Relaxed structures from a DFT study of NEt3 adsorbed on 4H-SiC(0001), with one OH on each top Si atom

They can include metastable forms and reference structures, such as a clean host or a free molecule. Learned potentials proposed many of the starting structures, and made any amorphous part.

A slab (C54H39NO12Si48), relaxed in r2SCAN+rVV10 with the first 36 atoms held:
154
Lattice="10.6518 0 0 -5.3259 9.2248 0 0 0 32" pbc="T T F"
H 0 0 5
H 5.326 0 5
H 2.663 1.538 5
H 7.989 1.538 5
H 0 3.075 5
H 5.326 3.075 5
H -2.663 4.613 5
H 2.663 4.613 5
H 0 6.15 5
H 5.326 6.15 5
H -2.663 7.688 5
H 2.663 7.688 5
C 0 0 6.098
C 5.326 0 6.098
C 2.663 1.537 6.098
C 7.989 1.537 6.098
C 0 3.075 6.098
C 5.326 3.075 6.098
C -2.663 4.612 6.098
C 2.663 4.612 6.098
C 0 6.15 6.098
C 5.326 6.15 6.098
C -2.663 7.687 6.098
C 2.663 7.687 6.098
Si 3.551 0 6.729
Si 8.877 0 6.729
Si 0.888 1.537 6.729
Si 6.213 1.537 6.729
Si -1.775 3.075 6.729
Si 3.551 3.075 6.729
Si 0.888 4.612 6.729
Si 6.213 4.612 6.729
Si -1.775 6.15 6.729
Si 3.551 6.15 6.729
Si -4.438 7.687 6.729
Si 0.888 7.687 6.729
C 3.551 0.001 8.615
C 8.877 0.001 8.618
C 0.887 1.537 8.617
C 6.215 1.536 8.617
C -1.775 3.076 8.618
C 3.551 3.076 8.616
C 0.887 4.61 8.617
C 6.214 4.611 8.617
C -1.776 6.151 8.617
C 3.551 6.151 8.616
C -4.439 7.688 8.617
C 0.887 7.685 8.617
Si -0.001 0 9.249
Si 2.663 1.539 9.245
Si 7.991 1.539 9.249
Si -0.001 3.073 9.249
Si 5.327 3.073 9.245
Si -2.662 4.614 9.248
Si 2.663 4.614 9.245
Si -0.001 6.147 9.247
Si 5.326 6.149 9.244
Si -2.663 7.689 9.245
Si 2.663 7.688 9.245
Si 0 9.223 9.244
C 2.663 1.541 11.127
C 7.991 1.542 11.134
C 0 3.07 11.133
C 5.327 3.07 11.128
C -2.662 4.616 11.132
C 2.663 4.616 11.127
C -0.001 6.144 11.131
C 5.326 6.146 11.126
C -2.664 7.693 11.127
C 2.663 7.69 11.127
C 0.001 9.22 11.125
C 5.324 9.223 11.135
Si 1.775 0.007 11.764
Si 7.101 0.005 11.761
Si -0.887 1.536 11.78
Si 4.439 1.531 11.759
Si 1.775 3.08 11.764
Si 7.102 3.08 11.767
Si -0.886 4.603 11.772
Si 4.439 4.606 11.76
Si -3.551 6.157 11.761
Si 1.775 6.155 11.762
Si -0.888 7.682 11.76
Si 4.437 7.68 11.761
C 7.106 0.013 13.648
C 4.446 1.521 13.648
C 1.781 3.091 13.649
C 1.781 0.019 13.656
C -0.881 1.529 13.683
C 7.107 3.091 13.661
C -0.882 4.595 13.669
C 4.445 4.596 13.65
C -3.546 6.17 13.651
C 1.78 6.165 13.655
C -0.884 7.674 13.65
C 4.442 7.669 13.651
Si 2.678 1.561 14.257
Si 7.996 1.551 14.277
Si 0.019 3.064 14.309
Si 5.336 3.056 14.261
Si -2.653 4.634 14.261
Si 2.677 4.628 14.258
Si 0.011 6.137 14.258
Si 5.338 6.13 14.258
Si -2.651 7.709 14.26
Si 2.674 7.705 14.26
Si 0.013 9.207 14.257
Si 5.337 9.204 14.263
O 8.036 1.578 15.921
O 2.774 1.653 15.908
O 0.263 3.038 15.925
O 5.413 2.976 15.912
O -2.572 4.742 15.91
O 2.795 4.721 15.909
O 5.441 6.043 15.909
O 0.1 6.092 15.911
O -2.55 7.788 15.913
O 2.772 7.78 15.911
O -5.217 9.082 15.909
O 0.105 9.137 15.909
H 7.201 1.884 16.308
H 1.991 2.103 16.274
H 4.606 2.599 16.297
H 1.987 5.076 16.311
H 7.273 5.136 16.284
H 4.646 5.655 16.308
H -0.726 5.778 16.311
H -3.352 8.163 16.312
H 1.984 8.183 16.309
H 4.623 8.723 16.301
H -0.696 8.758 16.307
H -0.36 3.065 16.704
H 0.68 1.009 17.745
H 7.468 3.301 17.781
H -1.622 5.055 18.267
H 0.128 5.172 18.288
N -0.61 3.257 18.538
H 1.455 3.357 18.462
H 9.005 1.472 18.692
C 0.933 1.293 18.766
C 7.566 3.044 18.834
C -0.727 4.703 18.784
H 1.987 1.062 18.933
C 0.7 2.775 19.003
H 6.804 2.302 19.08
C 8.943 2.473 19.123
H 0.348 0.675 19.449
H 7.352 3.94 19.42
H 0.836 2.99 20.074
H 9.082 2.363 20.212
C -0.771 5.157 20.243
H -0.915 6.239 20.276
H -1.597 4.698 20.788
H 0.153 4.933 20.777

A slab (C54H39NO12Si48), relaxed in r2SCAN+rVV10 with the first 36 atoms held:
154
Lattice="10.6518 0 0 -5.3259 9.2248 0 0 0 32" pbc="T T F"
H 0 0 5
H 5.326 0 5
H 2.663 1.538 5
H 7.989 1.538 5
H 0 3.075 5
H 5.326 3.075 5
H -2.663 4.613 5
H 2.663 4.613 5
H 0 6.15 5
H 5.326 6.15 5
H -2.663 7.688 5
H 2.663 7.688 5
C 0 0 6.098
C 5.326 0 6.098
C 2.663 1.537 6.098
C 7.989 1.537 6.098
C 0 3.075 6.098
C 5.326 3.075 6.098
C -2.663 4.612 6.098
C 2.663 4.612 6.098
C 0 6.15 6.098
C 5.326 6.15 6.098
C -2.663 7.687 6.098
C 2.663 7.687 6.098
Si 3.551 0 6.729
Si 8.877 0 6.729
Si 0.888 1.537 6.729
Si 6.213 1.537 6.729
Si -1.775 3.075 6.729
Si 3.551 3.075 6.729
Si 0.888 4.612 6.729
Si 6.213 4.612 6.729
Si -1.775 6.15 6.729
Si 3.551 6.15 6.729
Si -4.438 7.687 6.729
Si 0.888 7.687 6.729
C 3.551 0.001 8.617
C 8.877 0.001 8.617
C 0.889 1.537 8.617
C 6.213 1.536 8.617
C -1.775 3.076 8.616
C 3.551 3.076 8.617
C 0.887 4.613 8.617
C 6.214 4.61 8.617
C -1.775 6.151 8.618
C 3.551 6.151 8.616
C -4.437 7.686 8.617
C 0.888 7.686 8.617
Si 2.664 1.539 9.247
Si 7.989 1.539 9.245
Si 0.001 3.074 9.245
Si 5.326 3.072 9.247
Si -2.663 4.613 9.245
Si 2.663 4.615 9.245
Si -0.001 6.15 9.248
Si 5.326 6.148 9.244
Si -2.661 7.689 9.248
Si 2.663 7.689 9.245
Si -5.325 9.223 9.245
Si 0 9.223 9.248
C 2.665 1.542 11.131
C 7.989 1.542 11.128
C 0.001 3.072 11.128
C 5.326 3.069 11.131
C -2.662 4.615 11.128
C 2.662 4.618 11.128
C -0.001 6.148 11.134
C 5.327 6.145 11.125
C -2.66 7.692 11.134
C 2.664 7.691 11.127
C -5.324 9.221 11.127
C 0 9.22 11.132
Si 1.776 0.007 11.765
Si 7.102 0.006 11.763
Si 4.439 1.529 11.77
Si 9.765 1.532 11.76
Si 1.776 3.082 11.762
Si 7.101 3.08 11.764
Si -0.887 4.607 11.764
Si 4.438 4.607 11.76
Si -3.55 6.154 11.76
Si 1.775 6.157 11.764
Si -0.885 7.685 11.777
Si 4.439 7.681 11.759
C 7.108 0.015 13.648
C -0.88 1.522 13.649
C 4.442 4.599 13.65
C -3.546 6.162 13.646
C 4.447 7.671 13.649
C 1.781 0.018 13.658
C 4.444 1.521 13.665
C 1.781 3.094 13.654
C 7.106 3.089 13.66
C -0.882 4.597 13.656
C 1.78 6.168 13.656
C -0.88 7.678 13.679
Si 2.675 1.558 14.265
Si 8.004 1.552 14.258
Si 0.013 3.056 14.26
Si 5.334 3.061 14.261
Si -2.652 4.631 14.262
Si 2.675 4.634 14.26
Si 0.012 6.132 14.27
Si 5.34 6.132 14.257
Si -2.657 7.701 14.268
Si 2.678 7.709 14.256
Si -5.315 9.206 14.26
Si 0.018 9.214 14.3
O 8.136 1.637 15.908
O 2.767 1.659 15.916
O 0.114 2.972 15.911
O 5.405 3.015 15.914
O -2.554 4.71 15.914
O 2.772 4.712 15.912
O 0.111 6.027 15.92
O 5.432 6.059 15.909
O -2.619 7.733 15.908
O 2.771 7.791 15.908
O -5.232 9.128 15.911
O 0.257 9.2 15.917
H 7.326 1.965 16.326
H 1.966 2.053 16.3
H -0.681 2.581 16.309
H 4.58 2.679 16.301
H 1.972 5.094 16.308
H 7.307 5.108 16.311
H -0.693 5.644 16.306
H 4.635 5.671 16.305
H -3.439 8.077 16.295
H 1.98 8.223 16.274
H 4.614 8.753 16.302
H -0.373 9.144 16.681
H 2.239 0.171 17.862
H 0.609 7.329 18.021
H 6.068 2.056 18.057
H -1.678 7.238 18.208
H 1.489 8.822 18.271
N -0.566 8.943 18.563
H -3.854 8.05 18.717
C 0.696 8.194 18.684
C -3.053 8.79 18.769
C -1.712 8.085 18.897
H 3.842 1.498 19.087
C 5.947 1.851 19.121
C 4.746 0.952 19.359
H 6.875 1.423 19.501
H 2.063 0.213 19.621
H 5.792 2.805 19.626
H -1.617 7.688 19.92
H 2.065 7.227 20.026
C 1.103 7.74 20.084
H 4.66 0.722 20.435
H 0.386 7.046 20.52
H 1.22 8.581 20.77

A slab (C54H39NO12Si48), relaxed in r2SCAN+rVV10 with the first 36 atoms held:
154
Lattice="10.6518 0 0 -5.3259 9.2248 0 0 0 32" pbc="T T F"
H 0 0 5
H 5.326 0 5
H 2.663 1.538 5
H 7.989 1.538 5
H 0 3.075 5
H 5.326 3.075 5
H -2.663 4.613 5
H 2.663 4.613 5
H 0 6.15 5
H 5.326 6.15 5
H -2.663 7.688 5
H 2.663 7.688 5
C 0 0 6.098
C 5.326 0 6.098
C 2.663 1.537 6.098
C 7.989 1.537 6.098
C 0 3.075 6.098
C 5.326 3.075 6.098
C -2.663 4.612 6.098
C 2.663 4.612 6.098
C 0 6.15 6.098
C 5.326 6.15 6.098
C -2.663 7.687 6.098
C 2.663 7.687 6.098
Si 3.551 0 6.729
Si 8.877 0 6.729
Si 0.888 1.537 6.729
Si 6.213 1.537 6.729
Si -1.775 3.075 6.729
Si 3.551 3.075 6.729
Si 0.888 4.612 6.729
Si 6.213 4.612 6.729
Si -1.775 6.15 6.729
Si 3.551 6.15 6.729
Si -4.438 7.687 6.729
Si 0.888 7.687 6.729
C 3.55 0.001 8.617
C 8.877 0.001 8.617
C 0.888 1.536 8.617
C 6.213 1.536 8.616
C -1.775 3.077 8.617
C 3.551 3.076 8.617
C 0.888 4.611 8.616
C 6.214 4.611 8.617
C -1.775 6.151 8.617
C 3.552 6.151 8.617
C -4.438 7.686 8.617
C 0.888 7.686 8.616
Si 2.663 1.538 9.247
Si 7.989 1.54 9.244
Si 0 3.074 9.245
Si 5.326 3.073 9.246
Si -2.663 4.615 9.248
Si 2.664 4.614 9.246
Si 0.001 6.148 9.245
Si 5.327 6.148 9.248
Si -2.663 7.689 9.247
Si 2.663 7.689 9.245
Si -5.325 9.223 9.246
Si 0 9.223 9.246
C 2.663 1.541 11.131
C 7.989 1.543 11.126
C 0.001 3.071 11.127
C 5.326 3.07 11.129
C -2.664 4.619 11.132
C 2.664 4.617 11.129
C 0.001 6.145 11.127
C 5.328 6.145 11.132
C -2.663 7.692 11.131
C 2.663 7.691 11.127
C 0 9.22 11.128
C 5.327 9.22 11.13
Si 1.776 0.005 11.768
Si 7.103 0.007 11.76
Si 4.439 1.53 11.765
Si 9.764 1.532 11.761
Si 1.775 3.081 11.764
Si 7.101 3.082 11.763
Si -0.887 4.606 11.762
Si 4.439 4.605 11.765
Si -3.549 6.159 11.774
Si 1.775 6.156 11.762
Si -0.888 7.68 11.763
Si 4.438 7.68 11.762
C 7.11 0.017 13.649
C 9.769 1.522 13.65
C -0.884 7.669 13.65
C 1.78 0.017 13.663
C 4.445 1.519 13.659
C 1.78 3.092 13.656
C 7.106 3.092 13.655
C -0.882 4.596 13.653
C 4.444 4.594 13.656
C -3.543 6.172 13.674
C 1.78 6.166 13.655
C 4.442 7.668 13.651
Si 2.674 1.557 14.264
Si 8.002 1.556 14.261
Si 0.011 3.055 14.261
Si 5.338 3.054 14.264
Si -2.649 4.63 14.264
Si 2.674 4.631 14.264
Si 0.011 6.131 14.261
Si 5.335 6.131 14.268
Si -2.648 7.717 14.291
Si 2.676 7.707 14.261
Si 0.017 9.199 14.256
Si 5.333 9.204 14.26
O 2.78 1.632 15.912
O 8.097 1.627 15.912
O 0.102 2.981 15.912
O 5.445 2.975 15.915
O -2.529 4.683 15.914
O 2.775 4.709 15.914
O 5.408 6.048 15.917
O 0.109 6.05 15.912
O -2.468 7.792 15.929
O 2.77 7.784 15.912
O -5.241 9.133 15.901
O 0.125 9.092 15.904
H 1.965 1.942 16.336
H 7.296 1.995 16.317
H -0.716 2.643 16.31
H 4.639 2.628 16.329
H 7.319 5.002 16.348
H 1.974 5.078 16.32
H -0.691 5.673 16.313
H 4.603 5.672 16.307
H 1.972 8.168 16.308
H -0.649 8.633 16.276
H 4.618 8.745 16.304
H -3.108 8.268 16.493
H 4.265 0.827 17.848
H 6.903 6.388 17.804
H -0.01 1.208 17.93
H -1.664 7.611 18.711
H 5.417 7.988 18.7
C -3.373 6.332 18.826
N -3.341 8.835 18.763
C 4.136 0.902 18.927
H 2.152 1.675 18.913
H -2.687 5.486 18.899
C -0.181 0.869 18.952
H 9.402 0.683 19.071
H 4.514 1.876 19.243
C -2.644 7.615 19.191
C -4.738 8.809 19.219
C 2.667 0.794 19.297
H 4.752 0.142 19.408
H 6.435 6.131 19.486
H 0.091 1.671 19.639
H -2.468 7.642 20.284
H -4.78 8.579 20.302
H 2.563 0.82 20.401

A slab (C54H39NO12Si48), relaxed in r2SCAN+rVV10 with the first 36 atoms held:
154
Lattice="10.6518 0 0 -5.3259 9.2248 0 0 0 32" pbc="T T F"
H 0 0 5
H 5.326 0 5
H 2.663 1.538 5
H 7.989 1.538 5
H 0 3.075 5
H 5.326 3.075 5
H -2.663 4.613 5
H 2.663 4.613 5
H 0 6.15 5
H 5.326 6.15 5
H -2.663 7.688 5
H 2.663 7.688 5
C 0 0 6.098
C 5.326 0 6.098
C 2.663 1.537 6.098
C 7.989 1.537 6.098
C 0 3.075 6.098
C 5.326 3.075 6.098
C -2.663 4.612 6.098
C 2.663 4.612 6.098
C 0 6.15 6.098
C 5.326 6.15 6.098
C -2.663 7.687 6.098
C 2.663 7.687 6.098
Si 3.551 0 6.729
Si 8.877 0 6.729
Si 0.888 1.537 6.729
Si 6.213 1.537 6.729
Si -1.775 3.075 6.729
Si 3.551 3.075 6.729
Si 0.888 4.612 6.729
Si 6.213 4.612 6.729
Si -1.775 6.15 6.729
Si 3.551 6.15 6.729
Si -4.438 7.687 6.729
Si 0.888 7.687 6.729
C 3.551 0.001 8.616
C 8.877 0.001 8.617
C 0.888 1.535 8.618
C 6.215 1.537 8.617
C -1.775 3.076 8.617
C 3.551 3.076 8.616
C 0.888 4.61 8.617
C 6.213 4.612 8.617
C -1.775 6.151 8.616
C 3.551 6.151 8.617
C -4.438 7.686 8.617
C 0.89 7.686 8.617
Si 2.663 1.539 9.245
Si 7.991 1.539 9.247
Si 0 3.072 9.247
Si 5.327 3.074 9.245
Si -2.663 4.614 9.245
Si 2.664 4.613 9.245
Si 0.001 6.148 9.244
Si 5.325 6.15 9.249
Si -2.662 7.689 9.245
Si 2.665 7.689 9.249
Si 0.001 9.223 9.244
Si 5.326 9.222 9.249
C 2.663 1.542 11.128
C 7.992 1.542 11.131
C 0 3.068 11.132
C 5.327 3.071 11.127
C -2.662 4.617 11.127
C 2.664 4.615 11.128
C 0.001 6.144 11.126
C 5.325 6.148 11.134
C -2.662 7.691 11.126
C 2.666 7.692 11.134
C 0.001 9.22 11.125
C 5.327 9.219 11.134
Si 1.776 0.006 11.765
Si 7.101 0.007 11.763
Si 4.44 1.531 11.758
Si 9.767 1.527 11.773
Si 1.775 3.081 11.763
Si 7.103 3.082 11.761
Si -0.887 4.606 11.761
Si 4.439 4.606 11.764
Si -3.55 6.157 11.762
Si 1.776 6.154 11.761
Si -0.886 7.681 11.758
Si 4.44 7.684 11.78
C 4.446 1.522 13.648
C 1.78 6.163 13.647
C -0.878 7.67 13.649
C 1.783 0.015 13.651
C 7.105 0.02 13.652
C 9.773 1.516 13.671
C 1.78 3.092 13.656
C 7.108 3.094 13.652
C -0.882 4.596 13.652
C 4.445 4.596 13.657
C -3.543 6.167 13.651
C 4.444 7.675 13.685
Si 2.678 1.556 14.254
Si 8.001 1.558 14.26
Si 0.012 3.058 14.266
Si 5.34 3.055 14.259
Si -2.65 4.633 14.259
Si 2.675 4.634 14.262
Si 0.014 6.13 14.258
Si 5.342 6.129 14.27
Si -2.646 7.707 14.254
Si 2.666 7.706 14.268
Si -5.306 9.207 14.313
Si 0.01 9.207 14.256
O 2.808 1.663 15.902
O 8.088 1.655 15.91
O 0.095 3 15.92
O 5.435 2.97 15.911
O -2.551 4.712 15.911
O 2.772 4.717 15.913
O 5.468 6.022 15.918
O 0.103 6.057 15.91
O -2.557 7.78 15.905
O 2.671 7.767 15.91
O 0.094 9.131 15.91
O -5.062 9.164 15.928
H 2.005 2.021 16.312
H 7.278 2.026 16.297
H 4.636 2.579 16.3
H -0.727 2.658 16.306
H 1.984 5.119 16.311
H 7.304 5.105 16.304
H 4.688 5.616 16.326
H -0.695 5.671 16.304
H -3.377 8.165 16.266
H 1.853 8.156 16.26
H -0.707 8.746 16.302
H 4.983 9.08 16.718
H 3.598 6.758 17.721
H 1.975 0.283 17.802
H 8.494 1.277 18.345
H 2.609 8.852 18.274
H 0.062 1.8 18.53
N 4.659 9.083 18.534
H 5.904 7.427 18.609
C 8.607 0.297 18.811
C 1.751 0.508 18.842
C 3.901 6.704 18.766
C 0.286 0.859 19.043
H 4.301 5.708 18.968
H 2.363 1.365 19.129
C 4.965 7.745 19.068
H 3.008 6.831 19.38
H -3.265 8.889 19.459
H 0.12 1.033 20.117
H 5.146 7.794 20.155
C 8.189 0.375 20.279
H 7.131 0.64 20.334
H 8.743 1.132 20.833
H 2.989 8.645 20.794
